Relaxed point defects in FeP4 (C2/c)

Each is one defect in a periodic cell, named by the atoms that it adds and removes. Nearby atoms may have rearranged, and its site needn't be the most stable one. Unless it was free, the lattice is the bulk crystal's, which may come from another functional.

One interstitial O atom (Fe16OP64, charge -2), loosely relaxed in r2SCAN:
81
Lattice="-10.0881 0 0.0082 0 10.3803 0 0.2287 0 -11.0643" pbc="T T T"
Fe -3.518 2.621 -11.059
P -4.431 9.372 -10.867
P -6.994 4.126 -10.769
P -1.961 4.132 -10.79
P -9.494 9.293 -10.791
P -7.105 0.96 -10.501
P -2.05 0.984 -10.505
P -9.66 6.171 -10.459
P -4.594 6.202 -10.54
O -6.463 8.374 -9.553
P -8.888 2.404 -8.761
P -3.833 2.393 -8.758
P -6.73 6.982 -8.844
P -1.356 7.598 -8.761
P -1.332 4.425 -8.661
P -3.9 9.641 -8.668
P -6.347 4.345 -8.645
P -8.85 9.595 -8.649
Fe -7.406 0.818 -8.269
Fe -2.336 0.78 -8.3
Fe -4.883 5.915 -8.307
Fe 0.118 5.965 -8.258
P -8.419 4.429 -7.909
P -3.364 4.426 -7.926
P -3.431 7.621 -7.865
P -0.83 9.617 -7.936
P -5.88 2.364 -7.792
P -0.842 2.413 -7.84
P -5.88 9.66 -7.786
P -8.492 7.552 -7.694
P -7.622 0.977 -6.072
P -2.585 0.977 -6.077
P -5.12 6.184 -6.102
P -0.086 6.154 -6.052
P -7.751 4.126 -5.797
P -2.708 4.131 -5.801
P -0.176 9.323 -5.8
P -5.178 9.417 -5.779
Fe -6.175 2.61 -5.504
Fe -1.135 2.609 -5.531
Fe -8.731 7.786 -5.485
Fe -3.646 7.803 -5.54
P -9.657 1.088 -5.262
P -7.153 6.258 -5.253
P -2.107 6.267 -5.256
P -4.594 1.101 -5.185
P -9.778 4.237 -4.961
P -4.737 4.255 -4.982
P -7.242 9.435 -5
P -2.203 9.438 -4.995
P -3.922 7.987 -3.281
P -8.987 0.783 -3.155
P -6.459 2.8 -3.222
P -1.418 2.792 -3.221
P -8.982 7.961 -3.211
P -3.917 0.809 -3.115
P -6.498 5.948 -3.148
P -1.432 5.955 -3.137
Fe -4.962 4.423 -2.759
Fe -7.488 9.64 -2.814
Fe -2.423 9.618 -2.774
Fe -10.018 4.412 -2.75
P -5.977 0.781 -2.401
P -0.925 0.771 -2.388
P -3.469 5.97 -2.388
P -5.966 7.988 -2.411
P -8.506 2.804 -2.287
P -3.453 2.812 -2.264
P -8.503 5.973 -2.307
P -0.936 7.981 -2.292
P -7.715 9.453 -0.64
P -2.645 9.459 -0.555
P -5.195 4.249 -0.542
P -0.153 4.244 -0.536
P -5.307 1.099 -0.27
P -0.246 1.071 -0.256
P -2.788 6.271 -0.258
Fe -6.161 7.873 -0.26
Fe -8.793 2.607 0.002
P -7.769 6.3 -0.004
Fe -1.234 7.798 -0.001

One interstitial O atom (Fe16OP64), loosely relaxed in r2SCAN:
81
Lattice="-10.0881 0 0.0082 0 10.3803 0 0.2287 0 -11.0643" pbc="T T T"
Fe -8.58 2.579 -11.055
P -7.019 4.115 -10.785
P -1.979 4.089 -10.802
P -9.546 9.291 -10.789
P -4.475 9.32 -10.819
P -7.131 0.946 -10.504
P -2.082 0.958 -10.512
P -9.665 6.143 -10.472
P -4.566 6.114 -10.544
P -6.018 7.604 -8.914
P -8.883 2.405 -8.757
P -3.855 2.389 -8.765
P -1.356 7.605 -8.776
P -6.354 4.448 -8.663
P -1.345 4.383 -8.672
P -8.93 9.631 -8.657
P -3.83 9.646 -8.675
Fe -7.393 0.762 -8.29
Fe -2.352 0.78 -8.295
Fe -4.754 5.955 -8.332
Fe 0.05 5.956 -8.261
O -7.405 7.065 -8.33
P -8.438 4.447 -7.914
P -3.353 4.382 -7.921
P -5.86 9.627 -7.92
P -0.872 9.646 -7.92
P -5.907 2.414 -7.831
P -0.847 2.388 -7.827
P -3.349 7.611 -7.827
P -8.767 7.606 -7.676
P -7.651 0.943 -6.076
P -2.616 0.956 -6.079
P -5.119 6.142 -6.113
P -0.132 6.111 -6.048
P -7.777 4.113 -5.804
P -2.725 4.088 -5.796
P -5.246 9.289 -5.799
P -0.227 9.317 -5.78
Fe -6.208 2.583 -5.531
Fe -1.154 2.577 -5.517
Fe -8.791 7.777 -5.492
Fe -3.673 7.774 -5.533
P -4.646 1.057 -5.259
P -7.176 6.252 -5.278
P -9.679 1.059 -5.248
P -2.137 6.227 -5.243
P -9.8 4.205 -4.961
P -4.761 4.215 -4.997
P -7.291 9.397 -4.987
P -2.246 9.417 -4.983
P -6.491 2.759 -3.235
P -1.441 2.758 -3.225
P -6.496 5.931 -3.16
P -9.018 7.945 -3.196
P -3.959 7.946 -3.242
P -9.012 0.738 -3.133
P -3.974 0.737 -3.144
P -1.453 5.922 -3.137
Fe -4.991 4.387 -2.777
Fe -7.508 9.577 -2.761
Fe -2.464 9.581 -2.766
Fe -10.028 4.388 -2.744
P -6.011 0.738 -2.391
P -0.961 0.738 -2.389
P -8.527 5.931 -2.365
P -3.484 5.922 -2.396
P -8.527 2.764 -2.283
P -3.49 2.761 -2.3
P -5.998 7.949 -2.323
P -0.97 7.951 -2.285
P -5.223 4.201 -0.561
P -2.685 9.413 -0.552
P -0.17 4.209 -0.535
P -7.73 9.395 -0.536
P -5.334 1.058 -0.27
P -0.28 1.054 -0.266
P -2.788 6.226 -0.282
P -7.834 6.253 -0.239
Fe -3.776 2.577 -0.011
Fe -6.219 7.782 -0.031
Fe -1.254 7.773 0.002

One interstitial O atom (Fe16OP64, charge -1, atomic moments summing to 0.7 μB), loosely relaxed in r2SCAN:
81
Lattice="-10.0881 0 0.0082 0 10.3803 0 0.2287 0 -11.0643" pbc="T T T"
Fe -1.003 7.802 -11.061
P -4.412 9.384 -10.889
P -6.994 4.138 -10.768
P -1.959 4.138 -10.793
P -9.495 9.299 -10.794
P -7.102 0.973 -10.515
P -2.047 0.995 -10.517
P -9.659 6.174 -10.453
P -4.587 6.201 -10.526
O -6.424 8.419 -9.44
P -8.891 2.412 -8.762
P -3.829 2.402 -8.763
P -6.735 6.969 -8.817
P -1.355 7.597 -8.761
P -1.334 4.425 -8.662
P -8.858 9.587 -8.652
P -3.855 9.643 -8.708
P -6.353 4.35 -8.647
Fe -7.389 0.804 -8.277
Fe -2.33 0.785 -8.307
Fe -4.888 5.916 -8.294
Fe 0.116 5.962 -8.253
P -8.422 4.426 -7.9
P -3.363 4.427 -7.921
P -3.428 7.615 -7.857
P -0.829 9.619 -7.93
P -5.854 9.731 -7.898
P -5.877 2.381 -7.796
P -0.843 2.413 -7.834
P -8.513 7.547 -7.687
P -7.63 0.971 -6.074
P -2.589 0.97 -6.086
P -5.125 6.166 -6.088
P -0.091 6.148 -6.046
P -7.755 4.122 -5.787
P -2.71 4.125 -5.796
P -0.185 9.319 -5.795
P -5.206 9.359 -5.819
Fe -6.178 2.602 -5.513
Fe -1.138 2.602 -5.528
Fe -8.737 7.787 -5.485
Fe -3.661 7.798 -5.545
P -9.662 1.082 -5.261
P -2.112 6.261 -5.251
P -4.607 1.087 -5.228
P -7.158 6.254 -5.24
P -9.784 4.232 -4.957
P -4.739 4.244 -4.978
P -7.251 9.424 -5.008
P -2.214 9.432 -4.999
P -3.929 7.983 -3.265
P -8.984 0.78 -3.154
P -6.461 2.795 -3.225
P -1.417 2.791 -3.223
P -8.983 7.956 -3.208
P -3.927 0.787 -3.135
P -6.498 5.944 -3.133
P -1.433 5.954 -3.133
Fe -4.964 4.419 -2.76
Fe -7.483 9.628 -2.808
Fe -2.423 9.616 -2.78
Fe -10.018 4.414 -2.746
P -5.978 0.776 -2.408
P -0.924 0.769 -2.395
P -3.469 5.966 -2.386
P -5.973 7.985 -2.38
P -8.506 2.804 -2.289
P -3.457 2.805 -2.281
P -8.503 5.975 -2.299
P -0.935 7.98 -2.293
P -7.71 9.458 -0.627
P -2.63 9.463 -0.568
P -0.15 4.249 -0.535
P -5.197 4.257 -0.544
P -5.302 1.108 -0.283
P -0.243 1.078 -0.263
P -2.786 6.275 -0.256
Fe -6.152 7.891 -0.205
Fe -8.79 2.613 0.002
Fe -3.747 2.628 -0.002
P -7.769 6.32 0.005
